Relaxed structures: amorphous Ge30S36Te34

A learned potential made each cell by melting and quenching, and DFT then relaxed it at 0 K.

A cell of the glass, with its volume free (Ge30S36Te34), relaxed in r2SCAN+rVV10:
100
Lattice="14.495 0 0 0 14.495 0 0 0 14.495" pbc="T T T"
S 2.858 0.864 0.099
S 12.921 3.206 0.18
Te 13.566 14.018 0.244
Ge 11.674 4.976 0.526
S 6.613 9.496 0.469
Ge 11.325 1.471 0.55
S 4.295 6.605 0.777
Ge 1.536 13.96 1.27
Ge 8.69 6.265 1.474
S 9.914 8.13 1.464
S 8.17 1.385 1.58
S 9.88 4.38 1.734
S 13.017 6.334 1.718
Ge 7.888 13.64 1.701
Ge 5.742 7.957 1.83
Te 2.255 11.568 1.776
Te 1.398 4.212 1.878
Ge 2.849 2.071 1.994
S 5.685 13.306 2.221
Te 12.873 12.357 2.357
Ge 2.894 6.21 2.466
Ge 11.505 7.478 2.923
S 4.873 2.405 2.972
S 7.109 6.561 2.998
Te 1.229 8.047 3.098
S 1.555 0.69 3.188
Te 4.938 9.691 3.629
Te 9.02 12.315 3.64
Ge 8.747 1.834 3.685
Ge 5.392 0.364 3.797
Ge 11.269 13.548 4.101
Te 11.254 1.682 4.158
Te 12.42 9.527 4.18
S 10.694 6.037 4.428
S 7.94 3.756 4.478
Te 4.293 5.498 4.671
Te 0.826 12.072 4.717
S 7.357 0.51 5.086
S 8.704 8.992 5.394
Ge 4.485 8.002 5.567
Ge 0.747 7.416 5.679
Te 3.573 14.291 5.681
S 14.299 1.403 6.013
Te 1.996 5.011 6.044
Ge 10.162 7.429 6.074
Te 3.114 11.375 6.181
Ge 7.452 2.559 6.34
Te 11.638 12.903 6.599
Ge 14.159 13.656 6.637
S 2.637 8.658 6.675
Te 12.207 8.7 7.014
Te 6.638 11.652 7.065
Ge 7.421 9.144 7.213
S 5.867 7.555 7.276
S 12.945 4.461 7.439
S 9.26 5.838 7.368
Te 5.169 2.981 7.473
Te 9.506 2.131 7.726
Ge 13.795 2.411 7.934
Te 5.142 0.243 7.964
S 0.752 13.475 8.631
Te 8.833 12.266 8.793
S 1.265 2.751 8.941
S 12.351 1.189 9.147
S 0.908 6.445 9.178
S 8.372 8.918 9.235
Ge 9.356 6.891 9.304
Ge 13.339 5.565 9.383
Te 4.412 10.515 9.735
Te 8.436 0.253 9.759
Te 11.798 7.674 9.858
S 0.225 9.855 9.852
Ge 13.829 14.332 10.162
Te 4.208 3.727 10.694
S 8.531 5.421 10.755
Ge 1.12 8.023 10.786
Ge 0.474 3.084 11.013
S 12.715 12.601 11.05
S 13.023 4.18 11.078
Te 4.671 1.109 11.397
Ge 3.389 8.803 11.436
Ge 14.452 11.23 11.649
Te 5.316 7.069 11.672
Te 6.136 11.342 11.691
S 0.212 1.043 11.868
Te 2.004 12.766 12.08
S 8.967 8.685 12.434
Te 2.201 4.324 12.498
Ge 8.274 0.032 12.623
Te 10.449 1.531 12.57
Ge 9.097 6.468 12.669
Ge 6.729 8.961 12.74
S 11.229 6.082 13.091
Te 0.048 7.395 13.071
Te 13.18 9.779 13.41
Te 6.36 1.629 13.502
S 2.953 9.49 13.5
Ge 3.756 11.647 13.81
S 7.543 5.817 14.101
S 8.424 12.806 14.229

A cell of the glass, with its volume free (Ge30S36Te34), relaxed in r2SCAN+rVV10:
100
Lattice="14.6126 0 0 0 14.6126 0 0 0 14.6126" pbc="T T T"
Te 9.355 11.372 0.03
S 8.969 7.478 0.142
S 12.36 8.525 0.169
Ge 7.387 0.595 0.815
S 11.357 5.006 0.927
S 0.595 10.364 1.06
S 14.009 2.39 1.46
Te 7.542 4.416 1.471
Ge 13.481 4.534 1.451
Te 5.653 2.441 1.615
Te 11.143 14.519 1.552
S 3.86 9.058 2.007
Te 3.417 13.056 1.986
Ge 2.388 10.758 2.367
Ge 9.402 11.736 2.591
Te 7.65 13.663 2.922
Ge 12.496 1.631 2.991
S 13.98 5.441 3.405
S 3.897 5.773 3.358
Te 0.927 14.139 3.387
Te 11.848 12.143 3.496
S 10.942 3.127 3.551
Ge 3.989 7.95 3.922
S 8.741 10.071 3.956
Ge 12.073 4.851 4.429
Te 10.164 6.564 4.41
Te 4.856 0.167 4.713
S 6.073 8.265 4.708
Ge 1.676 10.413 4.725
Te 13.583 0.871 5.161
S 6.522 3.961 5.284
Ge 4.444 4.825 5.309
Te 11.99 8.324 5.447
S 2.362 8.381 5.369
Ge 2.518 13.997 5.404
S 2.82 3.339 5.496
S 14.274 10.592 5.615
Te 10.652 13.159 5.796
Ge 8.771 11.269 5.868
S 2.874 11.829 6.072
S 6.695 12.055 6.241
S 12.856 4.484 6.484
Ge 5.862 7.572 6.806
S 9.474 3.509 7.092
S 4.232 6.087 7.132
Ge 12.759 6.598 7.249
Ge 0.476 12.095 7.249
Te 5.556 0.883 7.31
Ge 7.457 4.481 7.28
Ge 3.313 2.317 7.432
S 7.805 6.684 7.481
Te 1.49 0.46 7.596
S 8.824 9.943 7.706
Te 0.597 6.899 8.092
Ge 6.754 10.778 8.097
S 5.181 9.168 8.188
Te 12.474 11.665 8.824
Te 9.078 14.378 8.833
S 11.291 6.639 8.938
S 12.718 1.044 9.011
Ge 9.131 2.399 9.021
Ge 4.153 13.41 9.052
S 3.218 3.635 9.188
Te 1.747 10.752 9.247
Te 6.743 3.338 9.569
Ge 11.482 13.926 9.721
S 13.805 4.152 9.984
Te 6.265 12.07 10.245
Ge 12.747 6.083 10.542
Te 14.568 7.933 10.539
Ge 2.095 2.104 10.596
Ge 14.422 11.693 10.614
Ge 12.45 2.528 10.651
S 4.071 0.525 10.761
S 10.28 3.087 10.823
Te 8.229 7.72 10.817
Te 4.794 6.562 10.968
S 0.368 13.829 11.062
Te 10.206 9.545 11.448
S 11.391 13.602 11.938
S 11.33 5.879 12.247
S 13.956 10.596 12.511
Ge 13.412 14.368 12.549
Te 3.741 8.517 12.587
S 13.257 1.972 12.687
Te 2.978 3.448 12.778
Te 3.064 11.86 12.821
Ge 4.03 14.309 12.901
Te 6.635 14.199 13.142
Ge 7.335 7.784 13.252
Te 8.09 3.917 13.427
Te 5.748 5.647 13.461
Te 5.967 9.931 13.624
Ge 0.673 11.774 13.917
Ge 10.342 9.068 13.999
Ge 12.395 6.375 14.127
Te 2.473 1.24 14.3
Te 9.633 1.465 14.345
S 14.489 5.638 14.382
S 14.032 13.543 14.544

A cell of the glass, with its volume free (Ge30S36Te34), relaxed in r2SCAN+rVV10:
100
Lattice="14.4749 0 0 0 14.4749 0 0 0 14.4749" pbc="T T T"
Ge 3.666 2.882 0.348
S 1.028 7.534 0.321
S 5.742 10.837 0.429
S 2.174 10.953 0.41
Te 5.399 0.788 0.557
Ge 11.691 5.59 0.625
Ge 3.923 9.587 0.683
Te 12.544 14.188 0.76
S 6.741 7.203 0.884
S 12.119 7.643 1.203
Ge 7.158 9.378 1.363
Te 8.617 12.882 2.132
Te 9.282 1.042 2.199
S 6.985 4.145 2.173
Te 13.58 12.06 2.271
S 14.166 2.17 2.439
S 3.209 3.716 2.361
Ge 6.872 1.976 2.545
S 2.248 0.117 2.653
Te 10.898 4.315 2.75
Te 3.799 8.034 2.794
Ge 4.455 14.311 2.859
S 4.667 12.179 3.136
Ge 1.79 2.212 3.221
Ge 9.094 7.309 3.642
Ge 13.218 3.807 3.65
Te 7.444 9.496 3.92
S 0.386 5.31 3.99
S 5.592 1.187 4.247
Ge 7.422 5.296 4.174
S 1.197 10.144 4.253
Te 9.907 11.939 4.481
Te 13.868 13.615 4.616
Ge 3.367 9.72 4.838
Te 5.065 5.891 5.229
Te 11.211 14.213 5.275
S 1.952 2.342 5.451
S 8.348 3.688 5.504
Ge 4.622 11.887 5.507
S 12.945 3.17 5.787
Te 12.429 7.351 5.793
Ge 0.904 11.658 5.846
Ge 0.54 4.045 5.86
S 2.64 12.991 6.14
Te 9.742 7.717 6.25
S 2.895 8.251 6.568
Te 4.65 3.811 6.978
S 11.518 10.97 7.313
Te 7.826 11.445 7.295
Ge 7.137 3.363 7.36
S 0.397 10.428 7.674
Te 6.672 7.487 7.842
Te 7.487 0.789 7.862
Te 1.136 5.424 7.946
Ge 4.366 8.665 8.197
Te 13.082 6.534 8.383
S 4.196 10.872 8.463
Ge 13.234 11.611 8.593
S 13.845 13.745 8.572
Te 11.385 2.098 8.715
Ge 9.874 11.007 8.827
S 8.087 4.199 9.226
Ge 6.212 11.405 9.29
Te 2.784 0.699 9.362
Ge 8.943 2.143 9.554
Te 0.495 2.231 9.941
S 9.849 12.906 10.044
Te 10.153 8.745 10.11
S 3.777 7.796 10.162
Ge 7.591 8.315 10.185
Te 5.624 13.698 10.344
Ge 1.806 12.677 10.424
Te 11.865 4.108 10.512
S 12.817 10.968 10.692
Ge 13.507 14.463 10.79
S 6.73 10.197 11.085
Te 4.416 2.783 11.211
Ge 11.681 12.827 11.348
S 1.215 9.574 11.627
Ge 3.454 9.45 11.686
S 1.572 5.438 11.833
S 7.14 6.8 11.771
Ge 1.966 3.239 11.943
S 13.098 7.304 12.033
Te 8.787 1.518 12.062
S 0.553 13.55 12.145
Te 3.952 12.203 12.155
Te 11.404 2.212 12.629
Ge 0.04 6.208 13.29
Te 5.022 4.516 13.411
Te 9.792 5.29 13.367
S 4.165 8.214 13.383
Ge 11.835 8.628 13.559
Ge 8.261 7.341 13.686
Ge 0.786 9.539 13.826
Te 10.652 12.876 13.775
S 1.729 2.176 13.914
S 13.28 10.463 14.079
Te 9.207 9.706 14.257
S 13.568 4.515 14.408

A cell of the glass, with its volume free (Ge30S36Te34), relaxed in r2SCAN+rVV10:
100
Lattice="14.536 0 0 0 14.536 0 0 0 14.536" pbc="T T T"
Te 13.299 0.529 0.141
Ge 6.057 11.336 0.191
S 0.983 9.385 0.382
Ge 14.464 12.379 0.399
Te 4.675 4.109 0.456
S 5.247 9.315 0.647
Te 9.415 2.654 0.79
Ge 10.766 0.402 0.923
Ge 13.377 9.269 1.016
Te 7.174 1.133 1.193
S 4.828 12.945 1.169
Te 8.384 11.815 1.394
S 12.656 11.299 1.493
Te 2.623 0.804 1.586
Te 2.279 6.04 1.747
Ge 7.653 5.157 1.792
Te 9.069 9.156 2.086
Ge 13.944 1.372 2.522
S 1.252 2.597 2.456
Ge 6.463 9.025 2.489
Te 12.917 7.63 3.028
S 9.415 6.239 3.06
S 10.622 14.147 3.06
S 12.373 2.842 3.152
Ge 4.697 12.266 3.323
Te 5.788 6.702 3.375
S 2.518 11.917 3.605
Ge 0.73 6.813 3.657
S 14.188 14.021 3.729
Ge 1.88 14.058 3.737
Te 4.689 2.963 4.134
S 5.936 10.55 4.073
Te 2.53 8.59 4.195
Ge 11.002 1.478 4.282
S 5.762 13.765 4.613
S 9.096 2.518 4.764
Ge 8.088 6.784 4.782
Te 0.586 4.82 5.394
Ge 4.469 0.805 5.563
Te 3.354 4.873 5.668
S 0.043 11.053 5.738
S 2.323 0.308 5.813
Te 9.135 8.913 5.881
S 11.269 11.89 5.93
Te 11.698 5.327 6.017
S 12.193 1.1 6.118
S 7.623 5.174 6.243
Ge 1.77 9.754 6.35
Ge 9.518 3.958 6.479
Te 5.165 7.677 6.948
S 3.346 11.233 7.008
Ge 11.386 13.802 7.101
Ge 12.982 11.333 7.267
Te 5.811 1.264 7.719
Te 7.005 11.457 7.7
S 1.431 8.223 7.944
S 9.363 14.335 7.859
Ge 4.807 9.962 8.101
Ge 3.334 3.92 8.483
Te 9.01 8.15 8.527
S 12.658 9.552 8.546
S 13.027 13.234 8.485
Te 12.652 5.732 8.58
Te 0.467 3.384 8.79
Te 9.104 3.36 8.957
Ge 6.024 13.546 9.003
Te 4.746 6.1 9.157
Ge 0.233 9.514 9.303
Te 1.759 0.957 9.501
S 1.072 11.572 9.588
S 4.039 13.024 9.89
Ge 11.393 3.935 10.033
Ge 8.092 10.288 9.989
Ge 9.425 13.656 9.994
S 10.082 11.575 10.165
S 4.464 9.424 10.268
Te 12.955 1.836 10.407
S 7.345 14.177 10.674
S 4.025 3.771 11.154
S 0.326 8.865 11.411
Ge 4.383 11.36 11.363
Te 10.495 0.808 11.709
Ge 2.687 1.99 11.654
Ge 0.818 11.041 11.763
Te 6.786 5.468 12.147
S 7.422 3.164 12.202
Te 10.527 5.075 12.152
S 6.313 11.652 12.551
S 2.625 6.801 12.675
S 13.73 12.167 12.672
Te 4.357 0.408 12.845
S 2.767 11.401 12.879
Ge 3.047 4.676 13.01
S 1.34 3.18 13.05
Te 13.058 5.898 13.341
Ge 5.945 2.269 13.695
Te 11.859 8.379 13.656
Te 9.919 13.17 13.686
Te 8.186 6.683 14.184
Ge 0.932 7.117 14.272

A cell of the glass, with its volume free (Ge30S36Te34), relaxed in r2SCAN+rVV10:
100
Lattice="14.7466 0 0 0 14.7466 0 0 0 14.7466" pbc="T T T"
Te 4.415 1.305 0.139
Te 8.363 10.874 0.096
Ge 5.762 5.102 0.156
Te 6.742 7.475 0.393
Te 14.451 8.884 0.508
Te 3.266 5.188 0.928
Ge 13.128 0.551 1.25
Te 12.259 4.415 1.387
Te 7.053 3.255 1.473
S 11.942 13.37 1.511
S 3.561 9.118 1.615
Te 8.284 14.601 1.653
Te 0.923 0.457 1.839
Te 10.494 8.244 1.858
S 5.47 12.05 1.856
Ge 1.451 9.383 2.37
Te 12.651 9.835 2.402
S 1.095 11.578 2.59
Te 11.859 2.153 2.843
Ge 6.349 7.192 2.935
Te 13.874 5.947 3.028
Ge 4.706 10.332 3.107
Ge 6.513 13.508 3.228
Te 4.314 5.521 3.432
S 6.434 9.178 3.945
Te 4.794 0.508 4.041
Te 8.039 5.719 4.231
Ge 10.175 7.221 4.228
Te 1.154 8.107 4.642
Ge 1.709 11.707 4.722
Te 1.034 2.623 4.845
S 7.709 12.402 4.786
S 3.807 10.939 5.043
Te 12.147 5.742 5.152
S 1.655 13.748 5.434
S 9.695 9.016 5.539
S 13.057 14.688 5.846
Te 0.028 10.248 6.098
Ge 6.014 0.726 6.289
Te 10.299 1.189 6.264
Te 1.862 4.764 6.452
Te 7.801 2.599 6.581
Ge 14.406 1.475 6.713
Ge 7.303 13.475 6.712
Ge 14.732 13.264 7.005
S 10.731 12.074 7.205
Ge 9.7 8.076 7.546
S 13.147 3.033 7.727
Te 9.968 5.528 7.697
Ge 9.532 13.902 7.671
S 4.433 0.861 7.863
S 6.07 12.204 8.051
Ge 0.027 4.423 8.25
S 0.728 0.346 8.284
Te 5.671 4.694 8.489
Te 2.232 7.389 8.48
Te 2.713 11.663 8.514
S 5.679 8.854 8.587
S 11.479 8.931 8.641
S 13.618 6.304 8.714
Ge 4.473 13.566 8.826
Ge 7.864 8.671 9.132
Ge 10.56 10.887 9.103
Ge 4.687 6.976 9.343
Ge 8.018 5.317 9.416
S 9.332 14.268 9.888
S 8.508 10.64 10.004
S 1.15 3.866 10.157
S 12.029 11.705 10.547
S 12.953 0.333 10.644
S 8.852 3.582 10.561
Ge 1.613 5.999 10.63
Ge 13.036 5.822 10.844
S 7.802 7.108 10.762
Te 1.296 11.882 10.843
Ge 11.203 13.744 10.99
S 12.521 3.698 11.272
Te 4.7 14.455 11.26
S 11.073 6.694 11.458
Ge 10.497 4.534 11.774
Te 2.375 9.146 11.886
Te 3.819 6.595 11.971
S 14.733 6.708 12.016
Ge 3.458 12.406 12.255
S 1.293 0.717 12.422
Te 4.942 10.321 12.496
Ge 13.903 0.121 12.664
S 7.787 1.168 12.804
S 6.222 4.463 12.794
Te 7.103 12.472 12.89
S 10.46 13.996 13.075
S 13.941 12.736 13.383
Te 10.721 10.299 13.63
Ge 7.808 3.176 13.74
S 9.824 4.17 13.865
S 12.878 1.55 14.021
Ge 11.835 12.603 14.167
S 2.644 12.563 14.308
Ge 2.193 0.002 14.376
Ge 6.677 14.682 14.353

A cell of the glass, with its volume free (Ge30S36Te34), relaxed in r2SCAN+rVV10:
100
Lattice="14.6042 0 0 0 14.6042 0 0 0 14.6042" pbc="T T T"
Ge 2.478 10.085 0.028
Te 0.838 8.054 0.199
S 4.603 9.37 0.198
S 14.097 0.51 0.375
Te 4.442 0.475 0.479
Te 2.997 2.871 0.528
Te 8.424 8.726 0.539
Te 7.46 0.623 0.813
S 10.98 3.003 0.77
Te 5.643 5.875 0.836
Ge 10.2 6.796 0.8
Ge 9.277 4.505 1.033
S 2.063 11.828 1.406
Te 10.093 13.74 1.544
Ge 12.607 14.582 1.927
S 6.736 11.655 2.28
Te 4.271 4.18 2.554
S 11.597 6.959 2.55
Te 7.165 7.946 2.914
Ge 6.646 13.812 2.86
Te 4.242 0.058 3.199
S 3.752 9.331 3.233
S 13.256 12.842 3.208
S 0.083 9.686 3.306
S 12.735 1.595 3.443
Ge 2.025 10.757 3.364
Te 8.797 4.076 3.538
S 0.975 6.219 3.766
Ge 7.528 10.331 3.924
Ge 10.638 5.796 4.247
Ge 9.694 13.222 4.163
S 9.615 11.001 4.507
S 7.78 14.247 4.703
Ge 0.498 8.095 4.828
Ge 12.9 14.408 4.781
S 2.363 12.249 5.031
S 12.241 4.515 5.205
Ge 4.019 8.614 5.335
S 2.21 3.007 5.387
Ge 2.162 5.364 5.547
Te 4.91 6.122 5.554
S 13.077 8.048 5.784
S 10.967 14.032 5.817
Te 9.638 7.624 5.87
Te 5.935 2.447 6.083
S 14.559 0.092 6.2
S 13.455 11.156 6.171
Te 6.135 10.058 6.255
S 2.027 8.809 6.377
Ge 0.568 12.533 6.361
Ge 13.179 5.981 6.616
Ge 5.495 12.694 6.828
Te 7.528 6.293 6.903
Ge 3.585 2.808 7.123
S 0.654 5.646 7.268
S 7.707 12.677 7.72
S 9.215 2.463 8.006
Te 10.405 9.948 8.189
Ge 7.079 1.885 8.344
S 3.266 0.998 8.435
S 3.473 4.65 8.418
Ge 13.611 11.209 8.438
S 0.973 12.291 8.543
Te 11.912 5.828 8.847
S 0.251 2.911 8.9
Te 4.339 11.566 9.078
Ge 7.275 14.208 9.246
S 12.144 1.191 9.276
S 14.063 9.212 9.365
Te 11.461 12.216 9.412
Ge 11.998 8.333 9.523
Ge 10.059 1.662 9.916
Ge 1.795 4.22 9.873
Te 7.365 9.228 9.942
Ge 4.015 1.785 10.405
Te 6.179 3.185 10.388
Te 8.708 6.872 10.498
Ge 13.836 1.912 10.604
Ge 5.506 13.196 10.638
Te 1.156 6.594 10.684
S 8.999 14.419 10.658
Te 5.086 8.137 11.07
S 0.206 0.041 11.402
S 2.647 3.091 11.613
Te 9.725 3.562 11.645
Ge 10.718 8.069 11.636
S 4.059 14.589 11.69
Te 9.75 10.317 12.548
Te 13.719 3.544 12.592
S 2.629 10.917 12.552
Ge 4.742 10.106 12.693
Te 6.451 12.062 12.786
S 11.294 0.275 12.876
Te 13.774 11.563 12.952
Ge 13.411 14.121 13.073
Ge 11.455 2.527 13.249
Te 2.382 6.458 13.21
Te 11.878 6.602 13.428
Te 7.27 4.183 13.995
Te 11.744 10.597 14.466
